Relaxed structures: P42/mnm IrO2(101) on I-42d CaGeN2(101)

2 cells of IrO2(101) on 2 of CaGeN2(101), with [10-1] along [010]; the film is strained by −0.3% and −0.7% in the plane and +0.4% along its normal. The learned potential PET-MAD placed the film on the substrate, for up to three pairs of terminations. DFT then relaxed up to 6 Å on each side of the interface, with the rest of the substrate held and the rest of the film rigid, and the same atoms of each slab alone.

The interface (20 Ca, 20 Ge, 20 Ir, 40 N and 40 O atoms), relaxed in r2SCAN+rVV10:
140
Lattice="2.8293 4.6408 0 -7.6122 4.6408 0 0 0 48" pbc="T T F"
N -3.811 7.662 6.686
Ca -1.701 7.029 6.838
Ca -5.708 6.604 7.184
N 0.769 4.032 8.146
N -4.566 4.296 8.135
Ge -3.563 8.45 8.297
Ge -0.967 3.921 8.55
N -1.904 5.426 8.738
N -7.094 5.37 8.998
N -1.768 2.534 9.343
Ge -3.708 5.375 9.334
Ge 1.545 5.361 9.283
N -4.043 7.179 9.62
Ca -1.131 7.015 10.292
Ca 1.332 2.42 10.426
N 0.833 4.768 10.924
N -4.175 4.627 10.981
Ca -6.458 3.982 11.475
Ca -1.382 3.974 11.537
N 0.273 1.425 12.364
N -2.119 6.066 12.364
Ge -1.516 0.924 12.561
Ge -3.907 5.565 12.561
N -2.338 2.513 13.1
N -4.729 7.153 13.1
Ge -4.126 2.516 13.639
Ge 1.095 2.516 13.639
N -4.5 4.335 13.836
N 0.721 4.335 13.836
Ca -6.737 4.107 14.716
Ca -1.516 4.107 14.716
N 0.502 1.789 15.254
N -1.89 6.43 15.254
Ca -1.735 1.058 15.793
Ca -4.126 5.698 15.793
N -2.557 3.15 16.672
N -4.948 7.791 16.672
Ge -4.345 2.649 16.87
Ge 0.876 2.649 16.87
N -5.167 4.237 17.408
N 0.054 4.237 17.408
Ge -6.956 4.24 17.947
Ge -1.735 4.24 17.947
N 0.283 1.419 18.144
N -2.109 6.06 18.144
Ca -1.954 1.191 19.024
Ca -4.345 5.832 19.024
N -2.328 3.514 19.562
N -4.719 8.155 19.562
Ca -4.564 2.782 20.101
Ca 0.657 2.783 20.101
N -5.386 4.875 20.981
N -0.165 4.875 20.981
Ge -7.174 4.374 21.178
Ge -1.954 4.374 21.178
N -0.384 1.322 21.717
N -2.776 5.962 21.717
Ge -2.173 1.325 22.255
Ge -4.564 5.965 22.255
N -2.546 3.144 22.453
N -4.938 7.785 22.453
Ca 0.479 2.932 23.288
Ca -4.755 2.903 23.389
N -5.2 5.22 23.832
N 0.094 5.219 23.866
Ca -2.257 4.561 24.419
Ca -4.57 9.103 24.419
N -3.151 6.646 25.302
Ge -4.905 6.072 25.462
Ge 0.266 5.968 25.59
N 1.752 3.014 25.729
N -3.345 2.974 25.806
N -0.732 1.486 25.869
Ge 0.058 3.021 26.319
N -0.697 4.623 26.492
Ge -2.204 7.673 26.554
N -5.401 4.846 26.725
Ca -2.922 4.865 27.599
Ca -4.693 8.908 27.627
N -3.06 7.176 28.17
O -3.557 3.354 29.221
O 0.034 1.082 29.329
O 1.829 3.108 29.28
O -1.597 5.327 29.407
Ir -2.327 7.06 29.947
Ir -5.775 5.996 30.074
Ir -1.908 3.614 30.2
Ir 1.399 4.774 30.185
O -5.799 4.09 30.794
O -3.938 6.144 30.805
O -2.014 1.787 30.967
O -0.156 3.84 30.983
O -2.766 3.842 31.935
O 2.062 4.046 31.884
O -6.54 6.143 31.88
O -1.775 6.489 31.869
Ir -6.616 4.331 32.645
Ir -3.328 5.546 32.648
Ir -2.862 2.027 32.716
Ir 0.483 3.182 32.706
O -1.085 2.278 33.517
O -4.88 4.597 33.486
O -0.101 4.859 33.518
O -3.908 7.188 33.49
O -7.479 4.62 34.447
O -3.698 2.296 34.484
O 1.117 2.547 34.479
O -2.7 4.895 34.455
Ir -0.454 1.652 35.281
Ir -4.26 3.972 35.281
Ir -0.942 5.132 35.28
Ir -4.748 7.452 35.28
O -0.999 3.324 36.105
O 0.797 5.418 36.104
O -4.805 5.645 36.105
O -3.009 7.738 36.104
O 0.172 1.015 37.06
O -3.634 3.335 37.06
O -1.795 5.398 37.06
O -5.601 7.718 37.06
Ir -1.9 3.594 37.887
Ir 1.447 4.736 37.886
Ir -5.706 5.914 37.887
Ir -2.359 7.057 37.886
O -2 1.773 38.659
O -0.124 3.815 38.66
O -5.806 4.094 38.659
O -3.93 6.135 38.66
O -2.762 3.826 39.672
O 2.047 4.077 39.675
O -6.568 6.146 39.672
O -1.759 6.397 39.675
Ir -2.765 1.921 40.458
Ir 0.357 3.202 40.457
Ir -6.571 4.241 40.458
Ir -3.449 5.522 40.457
O -1.08 2.286 41.271
O -4.886 4.606 41.271
O -0.097 4.867 41.272
O -3.903 7.188 41.272

The slab of I-42d CaGeN2(101) alone (20 Ca, 20 Ge and 40 N atoms), relaxed in r2SCAN+rVV10:
80
Lattice="2.8293 4.6408 0 -7.6122 4.6408 0 0 0 34.56" pbc="T T F"
N -3.811 7.662 6.557
Ca -1.701 7.029 6.71
Ca -5.708 6.604 7.055
N 0.769 4.032 8.018
N -4.566 4.296 8.006
Ge -3.563 8.45 8.168
Ge -0.967 3.921 8.421
N -1.904 5.426 8.61
N -7.094 5.37 8.869
N -1.768 2.534 9.214
Ge -3.708 5.375 9.206
Ge 1.545 5.361 9.154
N -4.043 7.179 9.492
Ca -1.131 7.015 10.164
Ca 1.332 2.42 10.298
N 0.833 4.768 10.796
N -4.175 4.627 10.853
Ca -6.458 3.982 11.347
Ca -1.382 3.974 11.409
N 0.273 1.425 12.236
N -2.119 6.066 12.236
Ge -1.516 0.924 12.433
Ge -3.907 5.565 12.433
N -2.338 2.513 12.972
N -4.729 7.153 12.972
Ge -4.126 2.516 13.51
Ge 1.095 2.516 13.51
N -4.5 4.335 13.708
N 0.721 4.335 13.708
Ca -6.737 4.107 14.587
Ca -1.516 4.107 14.587
N 0.502 1.789 15.126
N -1.89 6.43 15.126
Ca -1.735 1.058 15.664
Ca -4.126 5.698 15.664
N -2.557 3.15 16.544
N -4.948 7.791 16.544
Ge -4.345 2.649 16.741
Ge 0.876 2.649 16.741
N -5.167 4.237 17.28
N 0.054 4.237 17.28
Ge -6.956 4.24 17.819
Ge -1.735 4.24 17.819
N 0.283 1.419 18.016
N -2.109 6.06 18.016
Ca -1.954 1.191 18.896
Ca -4.345 5.832 18.896
N -2.328 3.514 19.434
N -4.719 8.155 19.434
Ca -4.564 2.782 19.973
Ca 0.657 2.783 19.973
N -5.386 4.875 20.852
N -0.165 4.875 20.852
Ge -7.174 4.374 21.05
Ge -1.954 4.374 21.05
N -0.384 1.322 21.588
N -2.776 5.962 21.588
Ge -2.173 1.325 22.127
Ge -4.564 5.965 22.127
N -2.546 3.144 22.324
N -4.938 7.785 22.324
Ca 0.483 2.846 23.142
Ca -4.803 2.972 23.218
N -5.288 5.303 23.703
N 0.171 5.179 23.766
Ca -2.139 4.536 24.265
Ca -4.558 9.107 24.382
N -3.072 6.573 25.075
N -0.626 1.836 25.356
Ge -4.837 6.056 25.35
Ge 0.37 6.085 25.406
N -3.284 3.047 25.684
N -5.614 7.696 25.936
Ge 0.231 3.192 26.145
Ge -2.162 7.591 26.397
N -0.481 4.787 26.523
N -5.4 4.802 26.553
Ca -2.835 4.859 27.466
Ca -4.287 8.612 27.816
N -2.768 7.015 28.007

The strained slab of P42/mnm IrO2(101) alone (20 Ir and 40 O atoms), relaxed in r2SCAN+rVV10:
60
Lattice="2.8293 4.6408 0 -7.6122 4.6408 0 0 0 25.6" pbc="T T F"
O 0.161 1.023 6.864
O -3.645 3.343 6.864
O -1.814 5.409 6.864
O -5.62 7.729 6.864
Ir -1.948 3.712 7.639
Ir 1.544 4.766 7.639
Ir -5.754 6.032 7.639
Ir -2.263 7.086 7.639
O -1.963 1.816 8.404
O -0.135 3.884 8.404
O -5.769 4.137 8.404
O -3.941 6.205 8.404
O -2.725 3.857 9.435
O 2.03 4.142 9.435
O -6.532 6.178 9.435
O -1.776 6.462 9.435
Ir -2.822 2.044 10.197
Ir 0.462 3.224 10.198
Ir -6.628 4.364 10.197
Ir -3.344 5.545 10.198
O -1.083 2.296 11.024
O -4.89 4.616 11.024
O -0.111 4.886 11.023
O -3.917 7.206 11.023
O -3.687 2.319 11.988
O 1.102 2.582 11.988
O -7.493 4.639 11.988
O -2.704 4.902 11.988
Ir -0.461 1.673 12.8
Ir -4.267 3.993 12.8
Ir -0.949 5.153 12.8
Ir -4.755 7.474 12.8
O -1.006 3.346 13.625
O 0.79 5.439 13.623
O -4.812 5.666 13.625
O -3.016 7.759 13.623
O 0.165 1.036 14.579
O -3.641 3.356 14.579
O -1.802 5.419 14.58
O -5.608 7.739 14.58
Ir -1.907 3.615 15.406
Ir 1.44 4.758 15.406
Ir -5.713 5.935 15.406
Ir -2.366 7.078 15.406
O -2.007 1.794 16.178
O -0.131 3.836 16.18
O -5.813 4.115 16.178
O -3.937 6.157 16.18
O -2.77 3.847 17.192
O 2.04 4.098 17.194
O -6.576 6.168 17.192
O -1.766 6.419 17.194
Ir -2.772 1.942 17.977
Ir 0.35 3.223 17.976
Ir -6.578 4.263 17.977
Ir -3.457 5.543 17.976
O -1.087 2.307 18.79
O -4.893 4.628 18.79
O -0.105 4.888 18.791
O -3.911 7.209 18.791

The interface (20 Ca, 20 Ge, 20 Ir, 40 N and 40 O atoms), relaxed in r2SCAN+rVV10:
140
Lattice="2.8293 4.6408 0 -7.6122 4.6408 0 0 0 48" pbc="T T F"
Ca -2.931 5.706 6.632
N -3.939 7.614 6.701
Ca -5.97 6.764 7.221
N -4.592 4.623 7.987
N 0.731 4.057 8.242
Ge -3.473 8.477 8.215
Ge -0.987 3.895 8.679
N -1.95 5.381 8.82
N -7.101 5.384 8.969
Ge 1.564 5.356 9.365
Ge -3.76 5.457 9.41
N -1.736 2.525 9.538
N -3.878 7.282 9.672
Ca -1.195 7.051 10.264
Ca 1.387 2.386 10.476
N -4.269 4.69 11.008
N 0.894 4.707 11.003
Ca -6.487 3.998 11.543
Ca -1.325 3.96 11.627
N 0.273 1.425 12.418
N -2.119 6.066 12.418
Ge -1.516 0.924 12.616
Ge -3.907 5.565 12.616
N -2.338 2.513 13.154
N -4.729 7.153 13.154
Ge -4.126 2.516 13.693
Ge 1.095 2.516 13.693
N -4.5 4.335 13.89
N 0.721 4.335 13.89
Ca -6.737 4.107 14.77
Ca -1.516 4.107 14.77
N 0.502 1.789 15.309
N -1.89 6.43 15.309
Ca -1.735 1.058 15.847
Ca -4.126 5.698 15.847
N -2.557 3.15 16.727
N -4.948 7.791 16.727
Ge -4.345 2.649 16.924
Ge 0.876 2.649 16.924
N -5.167 4.237 17.463
N 0.054 4.237 17.463
Ge -6.956 4.24 18.001
Ge -1.735 4.24 18.001
N 0.283 1.419 18.199
N -2.109 6.06 18.199
Ca -1.954 1.191 19.078
Ca -4.345 5.832 19.078
N -2.328 3.514 19.617
N -4.719 8.155 19.617
Ca -4.564 2.782 20.155
Ca 0.657 2.783 20.155
N -5.386 4.875 21.035
N -0.165 4.875 21.035
Ge -7.174 4.374 21.233
Ge -1.954 4.374 21.233
N -0.384 1.322 21.771
N -2.776 5.962 21.771
Ge -2.173 1.325 22.31
Ge -4.564 5.965 22.31
N -2.546 3.144 22.507
N -4.938 7.785 22.507
Ca 0.478 2.934 23.338
Ca -4.757 2.903 23.44
N -5.2 5.219 23.888
N 0.094 5.22 23.922
Ca -2.258 4.561 24.469
Ca -4.574 9.106 24.468
N -3.151 6.645 25.359
Ge -4.906 6.072 25.516
Ge 0.266 5.968 25.645
N 1.752 3.014 25.783
N -0.733 1.486 25.926
N -3.344 2.975 25.863
Ge 0.057 3.021 26.371
N -0.697 4.623 26.548
Ge -2.204 7.674 26.607
N -5.4 4.847 26.783
Ca -2.921 4.865 27.647
Ca -4.696 8.909 27.675
N -3.062 7.179 28.228
O 1.829 3.107 29.334
O -3.558 3.352 29.274
O 0.033 1.079 29.383
O -1.6 5.325 29.46
Ir -2.329 7.059 30
Ir -5.776 5.995 30.125
Ir 1.399 4.772 30.238
Ir -1.91 3.612 30.253
O -5.8 4.089 30.847
O -3.939 6.142 30.858
O -2.016 1.785 31.019
O -0.157 3.837 31.035
O 2.061 4.045 31.937
O -6.54 6.142 31.933
O -1.776 6.487 31.923
O -2.766 3.841 31.987
Ir -6.618 4.33 32.698
Ir -3.329 5.544 32.701
Ir -2.864 2.026 32.77
Ir 0.482 3.179 32.758
O -4.882 4.595 33.539
O -3.909 7.186 33.543
O -1.086 2.276 33.57
O -0.103 4.857 33.571
O -3.7 2.294 34.537
O 1.115 2.546 34.532
O -7.48 4.618 34.501
O -2.702 4.893 34.508
Ir -0.456 1.65 35.334
Ir -4.262 3.971 35.334
Ir -0.944 5.13 35.333
Ir -4.75 7.451 35.333
O -1 3.323 36.159
O 0.796 5.416 36.157
O -4.806 5.643 36.159
O -3.01 7.736 36.157
O 0.171 1.013 37.113
O -3.635 3.333 37.113
O -1.796 5.396 37.114
O -5.602 7.717 37.114
Ir -1.901 3.592 37.94
Ir 1.446 4.735 37.94
Ir -5.707 5.912 37.94
Ir -2.36 7.055 37.94
O -2.001 1.772 38.712
O -0.126 3.813 38.714
O -5.807 4.092 38.712
O -3.932 6.134 38.714
O -2.764 3.824 39.726
O 2.046 4.075 39.728
O -6.57 6.145 39.726
O -1.76 6.396 39.728
Ir -2.767 1.919 40.511
Ir 0.355 3.2 40.51
Ir -6.573 4.24 40.511
Ir -3.451 5.521 40.51
O -1.081 2.284 41.324
O -4.887 4.605 41.324
O -0.099 4.865 41.325
O -3.905 7.186 41.325

The slab of I-42d CaGeN2(101) alone (20 Ca, 20 Ge and 40 N atoms), relaxed in r2SCAN+rVV10:
80
Lattice="2.8293 4.6408 0 -7.6122 4.6408 0 0 0 34.56" pbc="T T F"
Ca -2.931 5.706 6.504
N -3.939 7.614 6.573
Ca -5.97 6.764 7.093
N -4.592 4.623 7.859
N 0.731 4.057 8.114
Ge -3.473 8.477 8.087
Ge -0.987 3.895 8.551
N -1.95 5.381 8.692
N -7.101 5.384 8.84
Ge 1.564 5.356 9.237
Ge -3.76 5.457 9.282
N -1.736 2.525 9.409
N -3.878 7.282 9.544
Ca -1.195 7.051 10.136
Ca 1.387 2.386 10.348
N -4.269 4.69 10.88
N 0.894 4.707 10.875
Ca -6.487 3.998 11.415
Ca -1.325 3.96 11.499
N 0.273 1.425 12.29
N -2.119 6.066 12.29
Ge -1.516 0.924 12.488
Ge -3.907 5.565 12.488
N -2.338 2.513 13.026
N -4.729 7.153 13.026
Ge -4.126 2.516 13.565
Ge 1.095 2.516 13.565
N -4.5 4.335 13.762
N 0.721 4.335 13.762
Ca -6.737 4.107 14.642
Ca -1.516 4.107 14.642
N 0.502 1.789 15.18
N -1.89 6.43 15.18
Ca -1.735 1.058 15.719
Ca -4.126 5.698 15.719
N -2.557 3.15 16.599
N -4.948 7.791 16.599
Ge -4.345 2.649 16.796
Ge 0.876 2.649 16.796
N -5.167 4.237 17.335
N 0.054 4.237 17.335
Ge -6.956 4.24 17.873
Ge -1.735 4.24 17.873
N 0.283 1.419 18.071
N -2.109 6.06 18.071
Ca -1.954 1.191 18.95
Ca -4.345 5.832 18.95
N -2.328 3.514 19.489
N -4.719 8.155 19.489
Ca -4.564 2.782 20.027
Ca 0.657 2.783 20.027
N -5.386 4.875 20.907
N -0.165 4.875 20.907
Ge -7.174 4.374 21.104
Ge -1.954 4.374 21.104
N -0.384 1.322 21.643
N -2.776 5.962 21.643
Ge -2.173 1.325 22.181
Ge -4.564 5.965 22.181
N -2.546 3.144 22.379
N -4.938 7.785 22.379
Ca 0.483 2.846 23.197
Ca -4.803 2.973 23.272
N 0.171 5.179 23.821
N -5.288 5.303 23.758
Ca -2.139 4.536 24.319
Ca -4.558 9.107 24.436
N -3.072 6.574 25.129
N -0.626 1.836 25.411
Ge -4.837 6.057 25.405
Ge 0.37 6.084 25.461
N -3.284 3.047 25.738
N -5.614 7.696 25.991
Ge 0.231 3.192 26.199
Ge -2.162 7.591 26.451
N -5.399 4.802 26.608
N -0.481 4.787 26.578
Ca -2.835 4.859 27.52
Ca -4.287 8.613 27.871
N -2.767 7.015 28.061
